Relaxed surfaces of Y3Ga5O12 (Ia-3d)

Miller indices refer to the conventional cell with roughly a = 12.3 Å. A slab's termination, or an adsorbate's site, needn't be the most stable one. Unless it was free, the lattice is the bulk crystal's, which may come from another functional.

A (110) slab (20 Ga, 48 O and 12 Y atoms), relaxed in RPBE with the first 32 atoms held:
80
Lattice="10.8489 0 0 -3.6163 10.2284 0 0 0 24.1581" pbc="T T F"
O 6.731 3.754 10.509
O 5.927 6.474 10.509
Ga 4.52 0.639 10.972
O 3.487 2.212 10.978
Y 4.52 4.475 10.972
Y 8.137 5.753 10.972
O -1.679 8.016 10.978
Ga -2.712 9.589 10.972
O 8.911 1.776 11.23
O 3.746 8.452 11.23
O 6.348 0.87 11.359
O 6.309 9.359 11.359
O 2.31 4.515 11.827
O -0.502 5.713 11.827
Ga 1.808 2.557 12.079
Ga 7.233 2.557 12.079
Ga 0 7.671 12.079
Ga 5.424 7.671 12.079
O 1.306 0.599 12.331
O 0.502 9.629 12.331
O 8.117 4.244 12.8
O 4.54 5.984 12.8
O 5.554 3.338 12.928
O 7.103 6.89 12.928
Y 9.945 0.639 13.186
O 0.13 2.902 13.18
Ga -0.904 4.475 13.186
Ga 2.712 5.753 13.186
O 1.679 7.326 13.18
Y 2.712 9.589 13.186
O 7.735 1.36 13.649
O 4.922 8.868 13.649
O -1.31 6.933 7.643
O 6.698 1.963 7.695
O 6.775 5.169 7.932
Ga 8.592 5.464 7.887
O 1.54 3.984 8.152
O 5.965 8.228 8.155
Ga 5.919 0.51 8.34
O 9.686 1.392 8.462
O 3.19 9.183 8.495
Ga 6.201 3.448 8.678
Ga 5.367 6.645 8.716
Y 2.431 2.251 8.854
O 4.383 3.513 8.869
Y -0.754 8.564 8.92
O 4.224 0.244 9.023
O 3.536 6.203 9.209
O -1.422 4.542 9.328
Y 5.277 9.876 9.327
O -2.098 10.216 9.313
Ga 9.833 2.565 9.812
Y 0.939 5.081 9.766
Ga 2.798 7.821 9.802
O 0.937 7.49 10.07
O 0.795 2.861 10.413
O -1.014 7.975 13.745
O 2.745 2.376 14.088
Ga 8.024 7.68 14.346
Ga 4.606 2.707 14.356
Y -0.869 10.195 14.392
Y 7.085 4.762 14.831
O -0.29 5.102 14.845
O -3.23 9.656 14.83
O 5.344 1.089 14.949
O 2.416 5.359 15.135
Y 1.054 3.45 15.238
Y 0.623 7.365 15.304
O 2.575 8.627 15.289
Ga 7.175 1.531 15.442
Ga 4.393 8.562 15.48
O 4.998 4.068 15.664
O 7.878 6.506 15.696
Ga 4.111 5.624 15.819
O 7.773 3.114 16.003
O -0.269 9.098 16.007
O 8.584 0.055 16.226
Ga 10.4 0.35 16.271
O 0.498 1.819 16.515
O 4.89 7.077 16.464

A (110) slab with H added as an adsorbate (20 Ga, 1 H, 48 O and 12 Y atoms, net moment 1 μB), relaxed in RPBE with the first 48 atoms held:
81
Lattice="10.8489 0 0 -3.6163 10.2284 0 0 0 24.1581" pbc="T T F"
O 6.698 1.963 6.445
O -1.31 6.933 6.393
Ga 8.592 5.464 6.637
O 6.775 5.169 6.682
O 1.54 3.984 6.902
O 5.965 8.228 6.905
Ga 5.919 0.51 7.09
O 9.686 1.392 7.212
O 3.19 9.183 7.245
Ga 6.201 3.448 7.428
Ga 5.367 6.645 7.466
Y 2.431 2.251 7.604
O 4.383 3.513 7.619
Y -0.754 8.564 7.67
O 4.224 0.244 7.773
O 3.536 6.203 7.959
O -1.422 4.542 8.078
Y 5.277 9.876 8.077
O -2.098 10.216 8.063
Y 0.939 5.081 8.516
Ga 9.833 2.565 8.562
Ga 2.798 7.821 8.552
O 0.937 7.49 8.82
O 0.795 2.861 9.163
O 6.731 3.754 9.259
O 5.927 6.474 9.259
Ga 4.52 0.639 9.722
O 3.487 2.212 9.728
Y 4.52 4.475 9.722
Y 8.137 5.753 9.722
O -1.679 8.016 9.728
Ga -2.712 9.589 9.722
O 8.911 1.776 9.98
O 3.746 8.452 9.98
O 6.348 0.87 10.109
O 6.309 9.359 10.109
O 2.31 4.515 10.577
O -0.502 5.713 10.577
Ga 1.808 2.557 10.829
Ga 7.233 2.557 10.829
Ga 0 7.671 10.829
Ga 5.424 7.671 10.829
O 1.306 0.599 11.081
O 0.502 9.629 11.081
O 8.117 4.244 11.55
O 4.54 5.984 11.55
O 5.554 3.338 11.678
O 7.103 6.89 11.678
Y 9.826 0.697 11.759
O 1.661 7.431 11.841
Y 2.861 9.52 11.832
Ga -0.908 4.401 11.925
Ga 2.709 5.887 11.943
O 0.098 2.807 12.044
O 7.746 1.278 12.317
O 5.111 8.902 12.424
O -1.068 7.982 12.501
O 2.651 2.365 12.676
Y 2.898 0.023 12.932
Ga 4.465 2.78 13.047
Ga 7.872 7.879 12.998
O 4.959 1.017 13.433
Y 6.681 4.879 13.492
O -3.028 9.725 13.486
O -0.527 4.808 13.717
O 2.214 5.405 13.754
Ga 6.839 1.332 14.046
Y 1.142 3.403 13.999
O 4.687 4.09 14.34
Y -0.518 6.878 14.299
O 3.224 9.665 14.271
O 8.177 6.628 14.352
Ga 4.802 8.662 14.375
O 7.24 3.042 14.472
O 4.998 6.842 14.611
O -0.167 9.032 14.883
Ga 3.701 5.567 15.009
Ga 0.039 0.228 15.174
O 0.923 1.748 15.342
H 0.583 9.456 15.329
O 5.799 9.629 15.651

A (110) slab with H added as an adsorbate (20 Ga, 1 H, 48 O and 12 Y atoms, net moment 1 μB), relaxed in RPBE with the first 48 atoms held:
81
Lattice="10.8489 0 0 -3.6163 10.2284 0 0 0 24.1581" pbc="T T F"
O 6.698 1.963 6.445
O -1.31 6.933 6.393
Ga 8.592 5.464 6.637
O 6.775 5.169 6.682
O 1.54 3.984 6.902
O 5.965 8.228 6.905
Ga 5.919 0.51 7.09
O 9.686 1.392 7.212
O 3.19 9.183 7.245
Ga 6.201 3.448 7.428
Ga 5.367 6.645 7.466
Y 2.431 2.251 7.604
O 4.383 3.513 7.619
Y -0.754 8.564 7.67
O 4.224 0.244 7.773
O 3.536 6.203 7.959
O -1.422 4.542 8.078
Y 5.277 9.876 8.077
O -2.098 10.216 8.063
Y 0.939 5.081 8.516
Ga 9.833 2.565 8.562
Ga 2.798 7.821 8.552
O 0.937 7.49 8.82
O 0.795 2.861 9.163
O 6.731 3.754 9.259
O 5.927 6.474 9.259
Ga 4.52 0.639 9.722
O 3.487 2.212 9.728
Y 4.52 4.475 9.722
Y 8.137 5.753 9.722
O -1.679 8.016 9.728
Ga -2.712 9.589 9.722
O 8.911 1.776 9.98
O 3.746 8.452 9.98
O 6.348 0.87 10.109
O 6.309 9.359 10.109
O 2.31 4.515 10.577
O -0.502 5.713 10.577
Ga 1.808 2.557 10.829
Ga 7.233 2.557 10.829
Ga 0 7.671 10.829
Ga 5.424 7.671 10.829
O 1.306 0.599 11.081
O 0.502 9.629 11.081
O 8.117 4.244 11.55
O 4.54 5.984 11.55
O 5.554 3.338 11.678
O 7.103 6.89 11.678
Y 9.816 0.622 11.832
O 1.601 7.307 11.805
Y 2.806 9.552 11.827
Ga 2.729 5.845 11.851
O 0.151 2.853 12.045
Ga -0.861 4.492 11.967
O 7.773 1.283 12.314
O 4.942 8.864 12.388
O -0.98 8.011 12.559
O 2.829 2.341 12.795
Y 2.497 0.046 13.064
Ga 4.689 2.666 13.15
Ga 7.995 7.68 13.102
O -3.232 9.539 13.462
Y 7.102 4.776 13.582
O -0.2 5.142 13.59
O 5.479 1.127 13.838
O 2.44 5.426 13.796
Y 0.686 7.287 13.927
Y 1.131 3.405 13.982
O 2.568 8.526 13.954
Ga 7.348 1.513 14.188
Ga 4.396 8.631 14.25
O 5.004 4.094 14.417
O 7.995 6.475 14.434
Ga 4.138 5.672 14.477
O 7.924 3.152 14.627
O -0.096 9.244 14.805
O 8.571 0.118 14.871
O 0.769 1.585 14.926
O 4.935 7.106 15.147
H 0.666 9.775 15.104
Ga 10.578 0.077 15.257

A (110) slab (20 Ga, 48 O and 12 Y atoms), relaxed in RPBE with the first 48 atoms held:
80
Lattice="10.8489 0 0 -3.6163 10.2284 0 0 0 24.1581" pbc="T T F"
O 6.698 1.963 6.445
O -1.31 6.933 6.393
Ga 8.592 5.464 6.637
O 6.775 5.169 6.682
O 1.54 3.984 6.902
O 5.965 8.228 6.905
Ga 5.919 0.51 7.09
O 9.686 1.392 7.212
O 3.19 9.183 7.245
Ga 6.201 3.448 7.428
Ga 5.367 6.645 7.466
Y 2.431 2.251 7.604
O 4.383 3.513 7.619
Y -0.754 8.564 7.67
O 4.224 0.244 7.773
O 3.536 6.203 7.959
O -1.422 4.542 8.078
Y 5.277 9.876 8.077
O -2.098 10.216 8.063
Y 0.939 5.081 8.516
Ga 9.833 2.565 8.562
Ga 2.798 7.821 8.552
O 0.937 7.49 8.82
O 0.795 2.861 9.163
O 6.731 3.754 9.259
O 5.927 6.474 9.259
Ga 4.52 0.639 9.722
O 3.487 2.212 9.728
Y 4.52 4.475 9.722
Y 8.137 5.753 9.722
O -1.679 8.016 9.728
Ga -2.712 9.589 9.722
O 8.911 1.776 9.98
O 3.746 8.452 9.98
O 6.348 0.87 10.109
O 6.309 9.359 10.109
O 2.31 4.515 10.577
O -0.502 5.713 10.577
Ga 1.808 2.557 10.829
Ga 7.233 2.557 10.829
Ga 0 7.671 10.829
Ga 5.424 7.671 10.829
O 1.306 0.599 11.081
O 0.502 9.629 11.081
O 8.117 4.244 11.55
O 4.54 5.984 11.55
O 5.554 3.338 11.678
O 7.103 6.89 11.678
Y 9.815 0.676 11.812
Ga 2.66 5.906 11.827
O 1.685 7.452 11.798
Y 2.864 9.529 11.853
Ga -0.884 4.47 11.969
O 0.08 2.848 12.053
O 7.718 1.293 12.335
O 5.036 8.852 12.453
O 2.668 2.417 12.649
O -1.009 7.955 12.574
Ga 7.865 7.897 12.942
Y 2.754 0.051 12.985
Ga 4.482 2.745 13.029
O -3.199 9.715 13.227
O 4.947 1.005 13.504
Y 6.945 4.702 13.494
O 2.29 5.363 13.698
O -0.545 4.939 13.762
Y 1.093 3.363 14.001
Ga 6.85 1.307 14.109
O 4.845 4.117 14.299
Ga 3.959 5.705 14.348
O 7.995 6.595 14.327
O 3.313 9.703 14.376
Y -0.8 7.027 14.547
Ga 4.954 8.82 14.5
O 7.377 2.963 14.59
O -1.288 9.135 15.042
O 1.104 1.61 15.092
O 4.82 7.047 15.063
Ga -2.987 10.058 15.196
O 6.171 9.587 15.658

A (110) slab (20 Ga, 48 O and 12 Y atoms), relaxed in r2SCAN with the first 32 atoms held:
80
Lattice="10.6366 0 0 -3.5455 10.0283 0 0 0 23.9848" pbc="T T F"
O 6.615 3.674 10.451
O 5.794 6.354 10.451
Ga 4.432 0.627 10.907
O 3.423 2.171 10.93
Y 4.432 4.387 10.907
Y 7.977 5.641 10.907
O -1.65 7.857 10.93
Ga -2.659 9.402 10.907
O 8.741 1.755 11.17
O 3.668 8.273 11.17
O 6.224 0.865 11.273
O 6.185 9.163 11.273
O 2.249 4.426 11.752
O -0.476 5.602 11.752
Ga 1.773 2.507 11.992
Ga 7.091 2.507 11.992
Ga 0 7.521 11.992
Ga 5.318 7.521 11.992
O 1.297 0.588 12.233
O 0.476 9.44 12.233
O 7.958 4.149 12.711
O 4.451 5.879 12.711
O 5.441 3.259 12.815
O 6.969 6.769 12.815
Y 9.75 0.627 13.078
O 0.122 2.843 13.055
Ga -0.886 4.387 13.078
Ga 2.659 5.641 13.078
O 1.65 7.185 13.055
Y 2.659 9.402 13.078
O 7.567 1.34 13.534
O 4.842 8.689 13.534
O -1.255 6.739 7.664
O 6.69 1.885 7.805
Ga 8.439 5.305 7.894
O 6.645 5.069 7.963
O 1.485 3.911 8.122
O 5.825 8.05 8.153
Ga 5.813 0.495 8.374
O 9.583 1.366 8.45
O 3.093 8.966 8.483
Ga 6.108 3.368 8.672
Ga 5.258 6.48 8.689
Y 2.362 2.18 8.81
O 4.318 3.4 8.811
Y -0.734 8.393 8.885
O 4.141 0.251 9.01
O 3.449 6.044 9.219
O -1.398 4.41 9.308
Y 5.156 9.71 9.301
O -2.061 10.024 9.284
Y 0.949 5.003 9.743
Ga 9.658 2.53 9.777
Ga 2.739 7.654 9.772
O 0.915 7.371 10.066
O 0.786 2.8 10.373
O -0.987 7.814 13.612
O 2.688 2.357 13.919
Ga 4.511 2.64 14.212
Ga 7.885 7.544 14.208
Y -0.824 10.017 14.242
Y 6.929 4.696 14.684
O -0.288 5.01 14.7
O -3.171 9.424 14.677
O 5.221 1.03 14.766
O 2.368 5.266 14.975
Y 1.039 3.379 15.099
Y 0.589 7.194 15.175
O 2.546 8.414 15.174
Ga 7.031 1.466 15.296
Ga 4.336 8.382 15.313
O 4.866 3.952 15.501
O 7.811 6.381 15.534
Ga 4.04 5.509 15.611
O 7.598 3.036 15.832
O -0.288 8.925 15.863
O 8.418 0.054 16.022
Ga 10.212 0.291 16.09
O 4.917 6.9 16.179
O 0.518 1.725 16.32

A (110) slab with F added as an adsorbate (1 F, 20 Ga, 48 O and 12 Y atoms, net moment 1 μB), relaxed in r2SCAN with the first 48 atoms held:
81
Lattice="10.6366 0 0 -3.5455 10.0283 0 0 0 23.9848" pbc="T T F"
O -1.255 6.739 6.414
O 6.69 1.885 6.555
Ga 8.439 5.305 6.644
O 6.645 5.069 6.713
O 1.485 3.911 6.872
O 5.825 8.05 6.903
Ga 5.813 0.495 7.124
O 9.583 1.366 7.2
O 3.093 8.966 7.233
Ga 6.108 3.368 7.422
Ga 5.258 6.48 7.439
Y 2.362 2.18 7.56
O 4.318 3.4 7.561
Y -0.734 8.393 7.635
O 4.141 0.251 7.76
O 3.449 6.044 7.969
O -2.061 10.024 8.034
O -1.398 4.41 8.058
Y 5.156 9.71 8.051
Ga 9.658 2.53 8.527
Y 0.949 5.003 8.493
Ga 2.739 7.654 8.522
O 0.915 7.371 8.816
O 0.786 2.8 9.123
O 6.615 3.674 9.201
O 5.794 6.354 9.201
Ga 4.432 0.627 9.657
O 3.423 2.171 9.68
Y 4.432 4.387 9.657
Y 7.977 5.641 9.657
O -1.65 7.857 9.68
Ga -2.659 9.402 9.657
O 8.741 1.755 9.92
O 3.668 8.273 9.92
O 6.224 0.865 10.023
O 6.185 9.163 10.023
O 2.249 4.426 10.502
O -0.476 5.602 10.502
Ga 1.773 2.507 10.742
Ga 7.091 2.507 10.742
Ga 0 7.521 10.742
Ga 5.318 7.521 10.742
O 1.297 0.588 10.983
O 0.476 9.44 10.983
O 7.958 4.149 11.461
O 4.451 5.879 11.461
O 5.441 3.259 11.565
O 6.969 6.769 11.565
Y 9.645 0.615 11.73
Ga 2.593 5.765 11.662
O 1.575 7.229 11.697
Ga -0.831 4.371 11.838
Y 2.713 9.395 11.77
O 0.182 2.791 11.92
O 7.632 1.306 12.219
O 4.835 8.719 12.201
O -0.937 7.85 12.431
O 2.822 2.305 12.615
Y 2.442 0.075 12.971
Ga 4.651 2.549 13
Ga 7.894 7.464 12.968
O -3.204 9.248 13.319
O -0.128 4.996 13.417
O 2.489 5.297 13.507
O 5.412 0.985 13.601
Y 7.147 4.624 13.639
Ga 4.299 5.546 13.65
Y 1.222 3.343 13.835
Y 0.701 7.094 13.837
O 2.624 8.264 13.876
Ga 4.443 8.381 14.02
Ga 7.238 1.387 14.057
O 4.982 3.964 14.167
O 8.189 6.301 14.274
O 5.25 6.819 14.424
O 8.518 0.05 14.628
O 0.898 1.405 14.567
O 7.859 2.94 14.616
O -0.163 8.964 14.674
Ga 10.406 0.044 14.954
F 7.036 9.204 16.451

A (110) slab with F added as an adsorbate (1 F, 20 Ga, 48 O and 12 Y atoms, net moment 1 μB), relaxed in r2SCAN with the first 48 atoms held:
81
Lattice="10.6366 0 0 -3.5455 10.0283 0 0 0 23.9848" pbc="T T F"
O -1.255 6.739 6.414
O 6.69 1.885 6.555
Ga 8.439 5.305 6.644
O 6.645 5.069 6.713
O 1.485 3.911 6.872
O 5.825 8.05 6.903
Ga 5.813 0.495 7.124
O 9.583 1.366 7.2
O 3.093 8.966 7.233
Ga 6.108 3.368 7.422
Ga 5.258 6.48 7.439
Y 2.362 2.18 7.56
O 4.318 3.4 7.561
Y -0.734 8.393 7.635
O 4.141 0.251 7.76
O 3.449 6.044 7.969
O -2.061 10.024 8.034
O -1.398 4.41 8.058
Y 5.156 9.71 8.051
Ga 9.658 2.53 8.527
Y 0.949 5.003 8.493
Ga 2.739 7.654 8.522
O 0.915 7.371 8.816
O 0.786 2.8 9.123
O 6.615 3.674 9.201
O 5.794 6.354 9.201
Ga 4.432 0.627 9.657
O 3.423 2.171 9.68
Y 4.432 4.387 9.657
Y 7.977 5.641 9.657
O -1.65 7.857 9.68
Ga -2.659 9.402 9.657
O 8.741 1.755 9.92
O 3.668 8.273 9.92
O 6.224 0.865 10.023
O 6.185 9.163 10.023
O 2.249 4.426 10.502
O -0.476 5.602 10.502
Ga 1.773 2.507 10.742
Ga 7.091 2.507 10.742
Ga 0 7.521 10.742
Ga 5.318 7.521 10.742
O 1.297 0.588 10.983
O 0.476 9.44 10.983
O 7.958 4.149 11.461
O 4.451 5.879 11.461
O 5.441 3.259 11.565
O 6.969 6.769 11.565
Y 9.645 0.665 11.666
Ga 2.662 5.767 11.685
O 1.551 7.193 11.717
Ga -0.839 4.338 11.804
Y 2.717 9.324 11.757
O 0.138 2.763 11.977
O 7.598 1.235 12.21
O 4.886 8.679 12.292
O -0.991 7.857 12.456
O 2.688 2.342 12.692
Y 2.679 0.063 12.845
Ga 4.502 2.653 12.978
Ga 7.846 7.585 12.973
Y 6.916 4.731 13.435
O -0.351 5.053 13.386
O -3.164 9.479 13.371
O 5.228 1.015 13.501
O 2.424 5.261 13.457
O 2.535 8.341 13.849
Ga 7.046 1.438 13.982
Y 0.703 6.954 14.002
Y 1.007 3.539 14.106
Ga 4.333 8.366 14.07
O 4.858 3.957 14.264
O 7.727 6.44 14.308
Ga 3.965 5.488 14.351
O 7.628 3.019 14.462
O -0.371 8.831 14.589
O 8.385 0.055 14.738
Ga 10.183 0.357 14.758
O 4.851 6.87 14.936
O 0.525 1.725 15.134
F 1.137 5.314 15.557

A (110) slab with F added as an adsorbate (1 F, 20 Ga, 48 O and 12 Y atoms, net moment 1 μB), relaxed in r2SCAN with the first 48 atoms held:
81
Lattice="10.6366 0 0 -3.5455 10.0283 0 0 0 23.9848" pbc="T T F"
O -1.255 6.739 6.414
O 6.69 1.885 6.555
Ga 8.439 5.305 6.644
O 6.645 5.069 6.713
O 1.485 3.911 6.872
O 5.825 8.05 6.903
Ga 5.813 0.495 7.124
O 9.583 1.366 7.2
O 3.093 8.966 7.233
Ga 6.108 3.368 7.422
Ga 5.258 6.48 7.439
Y 2.362 2.18 7.56
O 4.318 3.4 7.561
Y -0.734 8.393 7.635
O 4.141 0.251 7.76
O 3.449 6.044 7.969
O -2.061 10.024 8.034
O -1.398 4.41 8.058
Y 5.156 9.71 8.051
Ga 9.658 2.53 8.527
Y 0.949 5.003 8.493
Ga 2.739 7.654 8.522
O 0.915 7.371 8.816
O 0.786 2.8 9.123
O 6.615 3.674 9.201
O 5.794 6.354 9.201
Ga 4.432 0.627 9.657
O 3.423 2.171 9.68
Y 4.432 4.387 9.657
Y 7.977 5.641 9.657
O -1.65 7.857 9.68
Ga -2.659 9.402 9.657
O 8.741 1.755 9.92
O 3.668 8.273 9.92
O 6.224 0.865 10.023
O 6.185 9.163 10.023
O 2.249 4.426 10.502
O -0.476 5.602 10.502
Ga 1.773 2.507 10.742
Ga 7.091 2.507 10.742
Ga 0 7.521 10.742
Ga 5.318 7.521 10.742
O 1.297 0.588 10.983
O 0.476 9.44 10.983
O 7.958 4.149 11.461
O 4.451 5.879 11.461
O 5.441 3.259 11.565
O 6.969 6.769 11.565
O 1.643 7.218 11.636
Y 9.657 0.636 11.746
Ga 2.617 5.726 11.781
Y 2.695 9.264 11.762
Ga -0.878 4.393 11.864
O 0.069 2.796 11.975
O 7.536 1.231 12.305
O -0.965 7.827 12.355
O 4.828 8.722 12.368
O 2.645 2.395 12.502
Ga 7.888 7.616 12.844
Y 2.739 0.082 12.984
Ga 4.333 2.889 12.955
O -3.158 9.369 13.061
Y 6.632 4.914 13.187
O -0.381 5.004 13.53
O 5.004 1.285 13.605
O 2.309 5.217 13.572
F 1.096 8.872 13.597
Ga 6.726 1.845 13.82
Y 1.109 3.311 13.871
O 8.311 6.25 14.084
O 4.673 4.192 14.198
O 5.781 6.646 14.221
Y -0.077 7.112 14.189
Ga 3.954 5.884 14.289
Ga 5.041 8.346 14.254
O 7.457 3.29 14.397
O 1.268 1.383 14.686
O 3.399 7.563 14.692
O -1.343 8.79 14.885
Ga -2.969 9.74 14.959
O 5.91 9.524 15.322

A (110) slab with F added as an adsorbate (1 F, 20 Ga, 48 O and 12 Y atoms, net moment 1 μB), relaxed in r2SCAN with the first 48 atoms held:
81
Lattice="10.6366 0 0 -3.5455 10.0283 0 0 0 23.9848" pbc="T T F"
O -1.255 6.739 6.414
O 6.69 1.885 6.555
Ga 8.439 5.305 6.644
O 6.645 5.069 6.713
O 1.485 3.911 6.872
O 5.825 8.05 6.903
Ga 5.813 0.495 7.124
O 9.583 1.366 7.2
O 3.093 8.966 7.233
Ga 6.108 3.368 7.422
Ga 5.258 6.48 7.439
Y 2.362 2.18 7.56
O 4.318 3.4 7.561
Y -0.734 8.393 7.635
O 4.141 0.251 7.76
O 3.449 6.044 7.969
O -2.061 10.024 8.034
O -1.398 4.41 8.058
Y 5.156 9.71 8.051
Ga 9.658 2.53 8.527
Y 0.949 5.003 8.493
Ga 2.739 7.654 8.522
O 0.915 7.371 8.816
O 0.786 2.8 9.123
O 6.615 3.674 9.201
O 5.794 6.354 9.201
Ga 4.432 0.627 9.657
O 3.423 2.171 9.68
Y 4.432 4.387 9.657
Y 7.977 5.641 9.657
O -1.65 7.857 9.68
Ga -2.659 9.402 9.657
O 8.741 1.755 9.92
O 3.668 8.273 9.92
O 6.224 0.865 10.023
O 6.185 9.163 10.023
O 2.249 4.426 10.502
O -0.476 5.602 10.502
Ga 1.773 2.507 10.742
Ga 7.091 2.507 10.742
Ga 0 7.521 10.742
Ga 5.318 7.521 10.742
O 1.297 0.588 10.983
O 0.476 9.44 10.983
O 7.958 4.149 11.461
O 4.451 5.879 11.461
O 5.441 3.259 11.565
O 6.969 6.769 11.565
Y 9.611 0.794 11.647
Ga 2.591 5.699 11.745
O 1.721 7.267 11.717
Y 2.765 9.435 11.741
O 0.066 2.847 11.904
Ga -0.908 4.512 11.976
O 4.955 8.826 12.268
O 7.581 1.442 12.354
O 2.634 2.358 12.528
O -0.715 7.686 12.489
Ga 4.444 2.458 12.807
Y -0.934 9.799 12.984
O 4.806 0.687 13.1
Ga 7.3 6.788 13.311
Ga 4.657 5.246 13.397
O 0.03 5.062 13.468
O 2.747 5.253 13.552
O 7.825 5.04 13.738
Y 0.851 7.072 13.836
Y 1.035 3.161 13.856
O -2.693 8.346 14.029
O 2.814 8.495 14.046
Y 7.271 2.72 14.127
O 5.087 3.631 14.13
O 5.5 6.697 14.14
Ga 4.648 8.358 14.064
O 1.108 0.989 14.377
F 9.485 2.655 14.476
O 0.288 8.982 14.837
Ga 1.822 9.995 14.798
Ga 7.117 9.702 14.866
O 5.418 9.532 15.224
O 6.385 1.283 15.386

A (110) slab (20 Ga, 48 O and 12 Y atoms), relaxed in r2SCAN with the first 48 atoms held:
80
Lattice="10.6366 0 0 -3.5455 10.0283 0 0 0 23.9848" pbc="T T F"
O -1.255 6.739 6.414
O 6.69 1.885 6.555
Ga 8.439 5.305 6.644
O 6.645 5.069 6.713
O 1.485 3.911 6.872
O 5.825 8.05 6.903
Ga 5.813 0.495 7.124
O 9.583 1.366 7.2
O 3.093 8.966 7.233
Ga 6.108 3.368 7.422
Ga 5.258 6.48 7.439
Y 2.362 2.18 7.56
O 4.318 3.4 7.561
Y -0.734 8.393 7.635
O 4.141 0.251 7.76
O 3.449 6.044 7.969
O -2.061 10.024 8.034
O -1.398 4.41 8.058
Y 5.156 9.71 8.051
Ga 9.658 2.53 8.527
Y 0.949 5.003 8.493
Ga 2.739 7.654 8.522
O 0.915 7.371 8.816
O 0.786 2.8 9.123
O 6.615 3.674 9.201
O 5.794 6.354 9.201
Ga 4.432 0.627 9.657
O 3.423 2.171 9.68
Y 4.432 4.387 9.657
Y 7.977 5.641 9.657
O -1.65 7.857 9.68
Ga -2.659 9.402 9.657
O 8.741 1.755 9.92
O 3.668 8.273 9.92
O 6.224 0.865 10.023
O 6.185 9.163 10.023
O 2.249 4.426 10.502
O -0.476 5.602 10.502
Ga 1.773 2.507 10.742
Ga 7.091 2.507 10.742
Ga 0 7.521 10.742
Ga 5.318 7.521 10.742
O 1.297 0.588 10.983
O 0.476 9.44 10.983
O 7.958 4.149 11.461
O 4.451 5.879 11.461
O 5.441 3.259 11.565
O 6.969 6.769 11.565
Y 9.658 0.649 11.647
O 1.565 7.188 11.713
Y 2.722 9.341 11.745
Ga 2.647 5.746 11.752
Ga -0.85 4.405 11.86
O 0.129 2.791 11.952
O 7.627 1.251 12.21
O 4.905 8.698 12.27
O -1.003 7.82 12.354
O 2.715 2.346 12.678
Ga 4.537 2.627 12.979
Ga 7.865 7.575 12.959
Y -0.851 10.024 12.97
Y 6.945 4.719 13.44
O -3.179 9.449 13.388
O 5.293 1.032 13.506
O -0.259 5.031 13.472
O 2.379 5.3 13.641
O 2.581 8.345 13.82
Y 1.076 3.382 13.886
Y 0.575 7.211 13.909
Ga 7.088 1.448 13.986
Ga 4.366 8.392 14.044
O 4.88 3.963 14.247
Ga 4.047 5.527 14.269
O 7.847 6.399 14.278
O 7.677 3.027 14.474
O -0.26 8.953 14.594
O 8.406 0.065 14.756
Ga 10.205 0.345 14.767
O 4.957 6.891 14.863
O 0.544 1.733 15.113
